Relaxed structures from a DFT study of the reaction O-SiMe3* + H2O → O-H* + SiMe3(OH) (inhibitor's displacement; following O-H* + SiMe3(NMe2) → O-SiMe3* + HNMe2; the grafted Si is bonded to one O of the surface) on hydroxylated α-Al2O3(0001), with 15.3 bridging OH per nm²

They can include metastable forms and reference structures, such as a clean host or a free molecule. Learned potentials proposed many of the starting structures, and made any amorphous part.

A slab (Al49C3H29O84Si), relaxed in r2SCAN+rVV10 with the first 35 atoms held:
166
Lattice="12.5758 0 0 -6.2879 10.891 0 0 0 22.5" pbc="T T F"
Al 0.001 0 6
Al 8.085 1.556 6
Al 3.594 3.112 6
Al -0.897 4.668 6
Al 7.187 6.224 6
Al 2.696 7.78 6
Al -1.796 9.335 6
O 11.002 0.59 6.137
O 1.299 1.069 6.137
O 3.871 1.453 6.137
O 6.511 2.146 6.137
O 9.383 2.625 6.137
O -0.621 3.009 6.137
O 2.019 3.702 6.137
O 4.892 4.181 6.137
O 7.464 4.565 6.137
O -2.472 5.258 6.137
O 0.401 5.737 6.137
O 2.972 6.121 6.137
O 5.612 6.814 6.137
O -4.091 7.293 6.137
O -1.519 7.677 6.137
O 1.121 8.369 6.137
O 3.994 8.848 6.137
O 6.565 9.233 6.137
O -3.37 9.925 6.137
O -0.498 10.404 6.137
O 2.074 10.789 6.137
Al 5.391 1.038 7.002
Al 0.899 2.594 7.002
Al 8.984 4.149 7.002
Al 4.492 5.705 7.002
Al 0.001 7.261 7.002
Al -4.491 8.817 7.002
Al 3.594 10.373 7.002
Al 2.695 0.519 7.279
Al 10.78 2.075 7.28
Al 6.289 3.631 7.28
Al 1.798 5.188 7.283
Al -2.694 6.742 7.28
Al 5.39 8.298 7.282
Al 0.9 9.854 7.28
O 4.276 0.065 8.276
O 6.79 0.56 8.276
O 9.598 0.933 8.278
O -0.215 1.622 8.278
O 2.298 2.115 8.276
O 5.107 2.488 8.278
O 7.869 3.177 8.28
O 10.381 3.672 8.276
O 0.617 4.047 8.28
O 3.376 4.736 8.285
O 5.89 5.225 8.273
O 8.7 5.601 8.278
O -1.111 6.287 8.282
O 1.401 6.784 8.284
O 4.202 7.153 8.289
O 6.971 7.845 8.277
O -3.091 8.338 8.275
O -0.28 8.711 8.279
O 2.475 9.401 8.282
O 4.992 9.894 8.277
O -4.774 10.269 8.277
Al 0.002 0.001 9.149
Al 8.087 1.555 9.15
Al 3.595 3.11 9.148
Al -0.896 4.664 9.149
Al 7.185 6.221 9.147
Al -1.792 9.334 9.144
Al 2.692 7.783 9.166
Al 5.391 1.038 9.608
Al 0.899 2.596 9.611
Al 8.982 4.15 9.609
Al 4.483 5.706 9.617
Al 0.001 7.259 9.615
Al -4.492 8.818 9.606
Al 3.591 10.372 9.611
O 8.362 0.12 10.464
O 11.187 0.479 10.465
O 1.113 0.966 10.465
O 3.872 1.672 10.461
O 6.698 2.032 10.466
O 9.198 2.521 10.464
O -0.627 3.235 10.45
O 2.212 3.584 10.463
O 4.711 4.075 10.463
O 7.465 4.787 10.462
O -2.285 5.147 10.466
O 0.226 5.643 10.488
O 2.949 6.338 10.499
O 5.804 6.699 10.452
O 8.299 7.188 10.46
O -1.524 7.898 10.456
O 1.305 8.246 10.49
O 3.8 8.742 10.46
O 6.565 9.459 10.456
O -3.187 9.815 10.461
O -0.682 10.3 10.456
Al 2.695 0.516 11.384
Al 10.783 2.077 11.381
Al 6.295 3.629 11.383
Al 1.808 5.168 11.42
Al -2.699 6.742 11.38
Al 5.394 8.301 11.367
Al 0.904 9.852 11.384
Al 12.553 0.02 11.722
Al 8.065 1.575 11.722
Al 3.583 3.119 11.714
Al -0.918 4.693 11.716
Al 7.163 6.246 11.717
Al -1.82 9.357 11.706
Al 2.675 7.781 11.758
O 0.629 4.204 12.52
O 4.259 7.317 12.502
O -0.279 8.88 12.542
O 6.942 0.439 12.61
H 4.825 0.597 12.645
O 9.609 1.105 12.566
O -0.42 1.547 12.622
O 2.453 1.997 12.613
H 0.339 2.154 12.63
O 5.123 2.648 12.563
O 7.667 3.098 12.627
O -2.037 3.562 12.61
H 8.422 3.71 12.647
O 3.184 4.631 12.623
O 6.046 5.11 12.615
H 3.926 5.258 12.643
O 8.706 5.769 12.564
O -1.32 6.217 12.627
H -0.598 6.867 12.612
O 6.77 7.77 12.618
O -2.945 8.227 12.599
H 7.525 8.381 12.641
O 2.281 9.32 12.636
O 5.139 9.781 12.601
O -4.768 10.436 12.563
O -2.216 10.873 12.623
H 3.042 9.926 12.651
O 1.628 6.682 12.819
H 7.338 0.154 13.437
H 2.858 1.7 13.431
H -1.64 3.268 13.433
H 0.824 4.331 13.446
H 6.463 4.814 13.427
H 4.484 7.436 13.422
H -2.568 7.955 13.438
H -0.158 9.159 13.449
H 5.517 9.475 13.428
H 9.775 1.363 13.472
H 5.284 2.914 13.468
H 8.869 6.034 13.469
H -4.603 10.687 13.471
Si 1.653 6.678 14.468
H -0.563 7.771 14.945
H 1.798 4.204 15.006
H 4.094 6.364 15.015
H 3.643 8.096 15.034
H 0.109 4.783 15.147
H 0.78 8.945 15.083
C 1.162 5.049 15.284
C 3.308 7.081 15.265
C 0.473 7.91 15.259
H 3.168 7.038 16.349
H 0.505 7.754 16.342
H 1.298 5.201 16.359

A slab (Al49C3H29O84Si), relaxed in r2SCAN+rVV10 with the first 35 atoms held:
166
Lattice="12.5758 0 0 -6.2879 10.891 0 0 0 22.5" pbc="T T F"
Al 0.001 0 6
Al 8.085 1.556 6
Al 3.594 3.112 6
Al -0.897 4.668 6
Al 7.187 6.224 6
Al 2.696 7.78 6
Al -1.796 9.335 6
O 11.002 0.59 6.137
O 1.299 1.069 6.137
O 3.871 1.453 6.137
O 6.511 2.146 6.137
O 9.383 2.625 6.137
O -0.621 3.009 6.137
O 2.019 3.702 6.137
O 4.892 4.181 6.137
O 7.464 4.565 6.137
O -2.472 5.258 6.137
O 0.401 5.737 6.137
O 2.972 6.121 6.137
O 5.612 6.814 6.137
O -4.091 7.293 6.137
O -1.519 7.677 6.137
O 1.121 8.369 6.137
O 3.994 8.848 6.137
O 6.565 9.233 6.137
O -3.37 9.925 6.137
O -0.498 10.404 6.137
O 2.074 10.789 6.137
Al 5.391 1.038 7.002
Al 0.899 2.594 7.002
Al 8.984 4.149 7.002
Al 4.492 5.705 7.002
Al 0.001 7.261 7.002
Al -4.491 8.817 7.002
Al 3.594 10.373 7.002
Al 2.695 0.518 7.278
Al 10.78 2.075 7.28
Al 6.289 3.631 7.28
Al 1.797 5.188 7.283
Al -2.693 6.742 7.28
Al 5.389 8.3 7.282
Al 0.9 9.854 7.28
O 4.278 0.063 8.277
O 6.79 0.561 8.276
O 9.598 0.936 8.277
O -0.214 1.622 8.278
O 2.299 2.114 8.273
O 5.106 2.489 8.278
O 7.867 3.18 8.282
O 10.38 3.672 8.275
O 0.617 4.047 8.279
O 3.376 4.736 8.284
O 5.888 5.226 8.277
O 8.697 5.6 8.279
O -1.11 6.286 8.282
O 1.404 6.782 8.286
O 4.201 7.152 8.291
O 6.969 7.845 8.277
O -3.09 8.337 8.273
O -0.277 8.709 8.279
O 2.475 9.403 8.282
O 4.992 9.895 8.275
O -4.772 10.269 8.276
Al 3.592 3.11 9.144
Al -0.896 4.662 9.148
Al 7.182 6.225 9.144
Al -1.789 9.329 9.144
Al 0.001 0 9.151
Al 8.088 1.556 9.151
Al 2.694 7.788 9.172
Al 5.393 1.032 9.606
Al 0.896 2.593 9.61
Al 8.979 4.153 9.61
Al 4.482 5.708 9.616
Al 0.008 7.256 9.616
Al -4.491 8.82 9.604
Al 3.592 10.376 9.614
O -0.63 3.235 10.448
O 6.569 9.467 10.449
O 8.361 0.128 10.461
O 11.188 0.487 10.461
O 1.117 0.965 10.464
O 3.871 1.662 10.457
O 6.693 2.036 10.464
O 9.192 2.528 10.468
O 2.21 3.577 10.46
O 4.703 4.074 10.468
O 7.456 4.795 10.471
O -2.287 5.148 10.465
O 0.228 5.639 10.488
O 2.961 6.325 10.514
O 5.797 6.706 10.463
O 8.305 7.187 10.453
O -1.518 7.894 10.456
O 1.312 8.236 10.489
O 3.801 8.742 10.457
O -3.18 9.806 10.46
O -0.674 10.295 10.457
Al 2.697 0.496 11.383
Al 10.779 2.08 11.384
Al 6.283 3.633 11.373
Al 1.809 5.163 11.424
Al -2.693 6.74 11.38
Al 5.396 8.334 11.378
Al 0.919 9.847 11.382
Al -0.015 0.034 11.728
Al 8.057 1.587 11.726
Al 3.566 3.079 11.704
Al -0.915 4.691 11.715
Al 7.175 6.267 11.705
Al -1.805 9.348 11.708
Al 2.696 7.765 11.77
O 0.631 4.195 12.519
O -0.265 8.871 12.547
O 6.94 0.443 12.61
H 4.839 0.579 12.639
O 9.599 1.123 12.567
O -0.419 1.559 12.621
O 2.446 1.966 12.608
H 0.331 2.177 12.629
O 5.122 2.658 12.552
O 7.641 3.124 12.622
O -2.04 3.569 12.608
H 8.398 3.734 12.648
O 3.162 4.569 12.643
O 5.989 5.17 12.62
O 8.697 5.768 12.568
O -1.318 6.214 12.625
H -0.596 6.865 12.619
O 4.273 7.457 12.59
O 6.788 7.788 12.598
O -2.935 8.221 12.599
H 7.536 8.407 12.631
O 2.291 9.326 12.607
O 5.127 9.819 12.573
H 3.064 9.916 12.63
O -4.763 10.422 12.557
O -2.207 10.863 12.622
H 3.978 5.081 12.669
O 1.656 6.658 12.819
H 4.685 6.654 12.915
H 7.334 0.159 13.438
H 2.839 1.681 13.436
H -1.652 3.277 13.437
H 0.812 4.341 13.446
H 6.381 4.877 13.449
H -2.555 7.946 13.437
H 5.376 9.448 13.422
H 9.779 1.352 13.478
H 5.306 2.84 13.472
H 8.854 6.047 13.469
H -0.128 9.143 13.454
H -4.598 10.651 13.471
Si 1.708 6.634 14.475
H 4 5.733 14.916
H 1.272 9.056 14.886
H -0.251 5.105 14.96
H 3.982 7.496 15.062
H -0.227 8.103 15.12
H 1.287 4.212 15.167
C 0.794 5.184 15.27
C 3.411 6.588 15.254
C 0.858 8.118 15.258
H 0.791 5.401 16.342
H 3.278 6.487 16.336
H 1.037 8.083 16.336

A slab (Al49C3H29O84Si), relaxed in r2SCAN+rVV10 with the first 35 atoms held:
166
Lattice="12.5758 0 0 -6.2879 10.891 0 0 0 22.5" pbc="T T F"
Al 0.001 0 6
Al 8.085 1.556 6
Al 3.594 3.112 6
Al -0.897 4.668 6
Al 7.187 6.224 6
Al 2.696 7.78 6
Al -1.796 9.335 6
O 11.002 0.59 6.137
O 1.299 1.069 6.137
O 3.871 1.453 6.137
O 6.511 2.146 6.137
O 9.383 2.625 6.137
O -0.621 3.009 6.137
O 2.019 3.702 6.137
O 4.892 4.181 6.137
O 7.464 4.565 6.137
O -2.472 5.258 6.137
O 0.401 5.737 6.137
O 2.972 6.121 6.137
O 5.612 6.814 6.137
O -4.091 7.293 6.137
O -1.519 7.677 6.137
O 1.121 8.369 6.137
O 3.994 8.848 6.137
O 6.565 9.233 6.137
O -3.37 9.925 6.137
O -0.498 10.404 6.137
O 2.074 10.789 6.137
Al 5.391 1.038 7.002
Al 0.899 2.594 7.002
Al 8.984 4.149 7.002
Al 4.492 5.705 7.002
Al 0.001 7.261 7.002
Al -4.491 8.817 7.002
Al 3.594 10.373 7.002
Al 2.696 0.519 7.279
Al 10.78 2.075 7.28
Al 6.288 3.631 7.28
Al 1.797 5.189 7.283
Al -2.694 6.742 7.28
Al 5.388 8.3 7.283
Al 0.9 9.854 7.281
O 4.278 0.062 8.278
O 6.789 0.561 8.276
O 9.599 0.936 8.275
O -0.214 1.623 8.28
O 2.298 2.114 8.272
O 5.105 2.488 8.276
O 7.867 3.18 8.282
O 10.381 3.671 8.275
O 0.615 4.047 8.28
O 3.375 4.737 8.284
O 5.889 5.227 8.277
O 8.697 5.6 8.278
O -1.109 6.286 8.285
O 1.404 6.781 8.287
O 4.201 7.152 8.29
O 6.968 7.846 8.278
O -3.091 8.336 8.274
O -0.278 8.71 8.278
O 2.476 9.402 8.282
O 4.992 9.896 8.275
O -4.773 10.268 8.276
Al 3.591 3.111 9.14
Al 7.182 6.225 9.144
Al -1.79 9.329 9.145
Al 0.002 0.001 9.153
Al 8.089 1.555 9.15
Al -0.898 4.661 9.15
Al 2.694 7.788 9.172
Al 5.392 1.032 9.606
Al 0.896 2.593 9.611
Al 8.977 4.152 9.609
Al 4.481 5.709 9.617
Al 0.009 7.254 9.617
Al -4.493 8.821 9.605
Al 3.594 10.377 9.613
O 8.302 7.187 10.45
O 8.36 0.134 10.452
O 11.188 0.489 10.463
O 1.116 0.964 10.465
O 3.868 1.66 10.454
O 6.691 2.037 10.464
O 9.192 2.529 10.468
O -0.623 3.238 10.461
O 2.202 3.578 10.461
O 4.705 4.07 10.457
O 7.453 4.796 10.469
O -2.287 5.146 10.458
O 0.233 5.636 10.495
O 2.965 6.332 10.515
O 5.79 6.707 10.472
O -1.515 7.898 10.458
O 1.309 8.237 10.486
O 3.808 8.741 10.456
O 6.568 9.467 10.453
O -3.179 9.806 10.46
O -0.674 10.295 10.463
Al 2.697 0.494 11.385
Al 10.778 2.081 11.387
Al 6.28 3.633 11.37
Al 1.813 5.172 11.432
Al -2.696 6.74 11.372
Al 5.396 8.335 11.389
Al 0.919 9.85 11.374
Al -0.015 0.036 11.73
Al 8.055 1.59 11.724
Al 3.566 3.076 11.693
Al -0.915 4.693 11.719
Al 7.173 6.267 11.707
Al -1.803 9.346 11.712
Al 2.704 7.773 11.769
O 5.119 2.658 12.549
O 6.944 0.444 12.615
H 4.836 0.584 12.641
O 9.598 1.125 12.565
O -0.42 1.56 12.625
O 2.444 1.968 12.604
H 0.333 2.174 12.64
O 7.638 3.127 12.618
O -2.043 3.571 12.607
H 8.394 3.74 12.643
O 0.628 4.223 12.571
O 3.168 4.573 12.6
O 5.983 5.172 12.619
O 8.694 5.765 12.562
O -1.334 6.219 12.596
H -0.61 6.865 12.625
O 4.268 7.467 12.635
O 6.79 7.788 12.598
O -2.943 8.223 12.593
H 7.54 8.405 12.63
O -0.266 8.872 12.58
O 2.296 9.348 12.561
O 5.127 9.822 12.577
H 3.063 9.945 12.595
O -4.763 10.423 12.558
O -2.207 10.863 12.623
H 3.985 5.078 12.663
O 1.668 6.682 12.822
H 4.681 6.638 12.891
H 7.37 0.151 13.425
H 2.83 1.691 13.437
H -1.67 3.281 13.442
H 6.368 4.877 13.45
H -2.576 7.947 13.436
H 5.37 9.452 13.429
H 9.782 1.33 13.481
H 5.295 2.848 13.469
H 0.802 4.399 13.494
H 8.868 6.025 13.466
H -0.148 9.209 13.469
H -4.596 10.647 13.473
Si 1.71 6.713 14.481
H 3.089 8.739 14.938
H -0.357 5.276 14.959
H 3.972 5.754 14.966
H -0.721 6.983 15.016
H 1.382 9.154 15.028
H 2.75 4.49 15.067
C 0.052 6.247 15.243
C 2.947 5.542 15.277
C 2.111 8.374 15.25
H 0.199 6.24 16.328
H 2.121 8.228 16.335
H 2.893 5.696 16.359

A slab (Al49C3H29O84Si), relaxed in r2SCAN+rVV10 with the first 35 atoms held:
166
Lattice="12.5758 0 0 -6.2879 10.891 0 0 0 22.5" pbc="T T F"
Al 0.001 0 6
Al 8.085 1.556 6
Al 3.594 3.112 6
Al -0.897 4.668 6
Al 7.187 6.224 6
Al 2.696 7.78 6
Al -1.796 9.335 6
O 11.002 0.59 6.137
O 1.299 1.069 6.137
O 3.871 1.453 6.137
O 6.511 2.146 6.137
O 9.383 2.625 6.137
O -0.621 3.009 6.137
O 2.019 3.702 6.137
O 4.892 4.181 6.137
O 7.464 4.565 6.137
O -2.472 5.258 6.137
O 0.401 5.737 6.137
O 2.972 6.121 6.137
O 5.612 6.814 6.137
O -4.091 7.293 6.137
O -1.519 7.677 6.137
O 1.121 8.369 6.137
O 3.994 8.848 6.137
O 6.565 9.233 6.137
O -3.37 9.925 6.137
O -0.498 10.404 6.137
O 2.074 10.788 6.137
Al 5.39 1.038 7.002
Al 0.899 2.594 7.002
Al 8.984 4.149 7.002
Al 4.492 5.705 7.002
Al 0.001 7.261 7.002
Al -4.49 8.817 7.002
Al 3.594 10.373 7.002
Al 2.696 0.519 7.279
Al 10.78 2.075 7.28
Al 6.289 3.631 7.28
Al 1.798 5.188 7.283
Al -2.694 6.742 7.281
Al 5.39 8.298 7.282
Al 0.9 9.854 7.28
O 4.276 0.065 8.277
O 6.79 0.56 8.276
O 9.598 0.933 8.278
O -0.215 1.622 8.278
O 2.298 2.115 8.276
O 5.106 2.489 8.278
O 7.869 3.177 8.28
O 10.381 3.672 8.276
O 0.617 4.048 8.28
O 3.376 4.736 8.285
O 5.89 5.225 8.274
O 8.7 5.6 8.279
O -1.111 6.287 8.283
O 1.401 6.784 8.285
O 4.202 7.153 8.289
O 6.971 7.845 8.277
O -3.091 8.338 8.275
O -0.28 8.711 8.28
O 2.475 9.401 8.283
O 4.992 9.894 8.277
O -4.774 10.269 8.277
Al 0.002 0.001 9.149
Al 3.594 3.111 9.149
Al -0.896 4.664 9.149
Al 7.185 6.221 9.148
Al -1.792 9.334 9.145
Al 8.087 1.555 9.15
Al 2.693 7.783 9.166
Al 5.391 1.038 9.608
Al 0.899 2.596 9.611
Al 8.982 4.151 9.61
Al 4.483 5.706 9.617
Al 0.001 7.259 9.615
Al -4.492 8.818 9.607
Al 3.591 10.372 9.611
O -0.628 3.235 10.45
O 8.362 0.121 10.464
O 11.187 0.479 10.465
O 1.113 0.966 10.465
O 3.873 1.672 10.461
O 6.698 2.033 10.467
O 9.198 2.522 10.465
O 2.213 3.584 10.462
O 4.711 4.075 10.464
O 7.465 4.788 10.463
O -2.285 5.148 10.466
O 0.225 5.643 10.488
O 2.95 6.338 10.5
O 5.804 6.699 10.452
O 8.3 7.188 10.461
O -1.524 7.898 10.457
O 1.304 8.246 10.491
O 3.8 8.741 10.46
O 6.566 9.459 10.456
O -3.187 9.815 10.462
O -0.681 10.3 10.457
Al 2.695 0.516 11.383
Al 10.783 2.077 11.381
Al 6.295 3.63 11.384
Al 1.808 5.168 11.418
Al -2.698 6.742 11.381
Al 5.394 8.302 11.368
Al 0.904 9.852 11.385
Al 12.553 0.021 11.722
Al 8.065 1.576 11.722
Al 3.583 3.119 11.714
Al -0.917 4.694 11.717
Al 7.163 6.246 11.718
Al -1.82 9.357 11.706
Al 2.674 7.781 11.759
O 0.631 4.202 12.516
O 4.258 7.318 12.504
O -0.279 8.88 12.545
O 6.942 0.439 12.61
H 4.826 0.597 12.645
O 9.609 1.105 12.566
O -0.419 1.546 12.622
O 2.453 1.996 12.612
H 0.339 2.154 12.629
O 5.123 2.648 12.564
O 7.667 3.098 12.627
O -2.035 3.562 12.611
H 8.422 3.711 12.647
O 3.182 4.63 12.625
O 6.046 5.111 12.615
H 3.923 5.257 12.645
O 8.706 5.769 12.565
O -1.319 6.217 12.628
H -0.597 6.867 12.615
O 6.769 7.77 12.618
O -2.944 8.226 12.6
H 7.525 8.382 12.643
O 2.283 9.321 12.634
O 5.138 9.782 12.6
H 3.044 9.927 12.649
O -4.767 10.436 12.563
O -2.216 10.874 12.623
O 1.627 6.682 12.819
H 7.337 0.158 13.438
H 2.858 1.7 13.431
H -1.637 3.266 13.433
H 0.829 4.324 13.442
H 6.464 4.815 13.428
H 4.485 7.431 13.424
H -2.563 7.952 13.437
H -0.16 9.168 13.449
H 5.513 9.477 13.429
H 9.775 1.363 13.472
H 5.284 2.914 13.469
H 8.869 6.033 13.47
H -4.603 10.688 13.471
Si 1.654 6.672 14.468
H 4.086 6.217 14.955
H -0.486 7.883 15.001
H 0.917 8.995 15.025
H 1.639 4.201 15.063
H -0.02 4.875 15.081
H 3.714 7.961 15.099
C 1.034 5.086 15.281
C 3.335 6.948 15.265
C 0.57 7.987 15.262
H 3.207 6.84 16.346
H 0.644 7.872 16.348
H 1.114 5.254 16.359

A slab (Al49C3H31O85Si), relaxed in r2SCAN+rVV10 with the first 35 atoms held:
169
Lattice="12.5758 0 0 -6.2879 10.891 0 0 0 25" pbc="T T F"
Al 0.001 0 6
Al 8.085 1.556 6
Al 3.594 3.112 6
Al -0.897 4.668 6
Al 7.187 6.224 6
Al 2.696 7.78 6
Al -1.796 9.335 6
O 11.002 0.59 6.137
O 1.299 1.069 6.137
O 3.871 1.453 6.137
O 6.511 2.146 6.137
O 9.383 2.625 6.137
O -0.621 3.009 6.137
O 2.019 3.702 6.137
O 4.892 4.181 6.137
O 7.464 4.565 6.137
O -2.472 5.258 6.137
O 0.401 5.737 6.137
O 2.972 6.121 6.137
O 5.612 6.814 6.137
O -4.091 7.293 6.137
O -1.519 7.677 6.137
O 1.121 8.369 6.137
O 3.994 8.848 6.137
O 6.565 9.233 6.137
O -3.37 9.925 6.137
O -0.498 10.404 6.137
O 2.074 10.788 6.137
Al 5.39 1.038 7.002
Al 0.899 2.594 7.002
Al 8.984 4.149 7.002
Al 4.492 5.705 7.002
Al 0.001 7.261 7.002
Al -4.49 8.817 7.002
Al 3.594 10.373 7.002
Al 2.696 0.519 7.279
Al 10.78 2.074 7.28
Al 6.289 3.631 7.28
Al 1.799 5.189 7.283
Al -2.695 6.742 7.281
Al 5.39 8.298 7.282
Al 0.899 9.854 7.281
O 4.278 0.065 8.277
O 6.79 0.56 8.277
O 9.598 0.933 8.278
O -0.215 1.622 8.278
O 2.299 2.115 8.275
O 5.107 2.489 8.278
O 7.87 3.177 8.28
O 10.382 3.673 8.277
O 0.617 4.048 8.28
O 3.376 4.736 8.285
O 5.89 5.225 8.272
O 8.701 5.6 8.279
O -1.111 6.287 8.284
O 1.4 6.783 8.285
O 4.201 7.152 8.288
O 6.97 7.845 8.275
O -3.09 8.338 8.275
O -0.281 8.71 8.283
O 2.475 9.401 8.283
O 4.991 9.895 8.277
O -4.774 10.269 8.275
Al 0.002 0 9.148
Al 3.597 3.11 9.148
Al -0.896 4.665 9.145
Al 7.184 6.221 9.148
Al -1.795 9.335 9.149
Al 8.087 1.556 9.15
Al 2.693 7.783 9.165
Al 5.392 1.035 9.609
Al 0.901 2.594 9.609
Al 8.982 4.153 9.612
Al 4.484 5.706 9.616
Al -0.001 7.261 9.616
Al -4.492 8.817 9.606
Al 3.591 10.372 9.611
O -0.626 3.234 10.448
O 8.363 0.122 10.464
O 11.186 0.48 10.465
O 1.113 0.967 10.464
O 3.874 1.671 10.461
O 6.698 2.033 10.466
O 9.2 2.524 10.466
O 2.214 3.583 10.46
O 4.711 4.074 10.463
O 7.463 4.786 10.46
O -2.282 5.15 10.475
O 0.228 5.643 10.489
O 2.951 6.338 10.499
O 5.802 6.698 10.451
O 8.295 7.184 10.453
O -1.526 7.892 10.466
O 1.304 8.245 10.492
O 3.801 8.741 10.458
O 6.566 9.46 10.454
O -3.184 9.818 10.455
O -0.681 10.297 10.461
Al 2.697 0.513 11.382
Al 10.782 2.076 11.381
Al 6.294 3.63 11.384
Al 1.815 5.167 11.413
Al -2.715 6.745 11.391
Al 5.396 8.302 11.366
Al 0.905 9.852 11.387
Al 12.553 0.021 11.721
Al 8.065 1.577 11.723
Al 3.584 3.115 11.714
Al -0.906 4.683 11.705
Al 7.163 6.243 11.719
Al -1.82 9.351 11.716
Al 2.677 7.783 11.757
O 0.641 4.199 12.512
O 4.258 7.321 12.504
O -0.275 8.873 12.549
O 6.941 0.44 12.609
H 4.826 0.594 12.646
O 9.61 1.112 12.568
O -0.418 1.548 12.621
O 2.454 1.995 12.613
H 0.344 2.152 12.626
O 5.124 2.646 12.563
O 7.666 3.1 12.627
O -2.025 3.57 12.618
O 3.183 4.628 12.623
O 6.042 5.11 12.615
H 3.928 5.252 12.641
O 8.701 5.777 12.569
O -1.283 6.218 12.632
H -0.577 6.889 12.59
O 6.767 7.773 12.61
O -2.96 8.231 12.571
H 7.527 8.379 12.628
O 2.289 9.326 12.627
O 5.137 9.784 12.598
H 3.052 9.929 12.641
O -4.769 10.439 12.563
O -2.216 10.871 12.625
H 8.414 3.72 12.652
O 1.633 6.684 12.822
H 7.325 0.162 13.444
H 2.863 1.694 13.428
H -1.622 3.257 13.432
H 0.849 4.314 13.436
H 6.458 4.823 13.432
H 4.493 7.424 13.423
H 5.514 9.476 13.426
H 9.772 1.367 13.475
H 5.288 2.91 13.468
H 8.828 6.007 13.497
H -2.808 8.038 13.502
H -0.161 9.148 13.459
H -4.607 10.69 13.471
H -1.904 6.342 14.174
Si 1.683 6.67 14.47
H 4.09 6.025 14.871
O -2.527 6.618 14.899
H 1.162 9.052 14.95
H -0.122 4.953 15.009
H 1.501 4.225 15.136
H -0.327 8.071 15.097
H 3.83 7.764 15.182
C 0.92 5.142 15.281
C 3.388 6.766 15.259
C 0.751 8.092 15.272
H -2.116 6.39 15.735
H 3.265 6.57 16.328
H 0.934 5.339 16.357
H 0.9 8.025 16.354
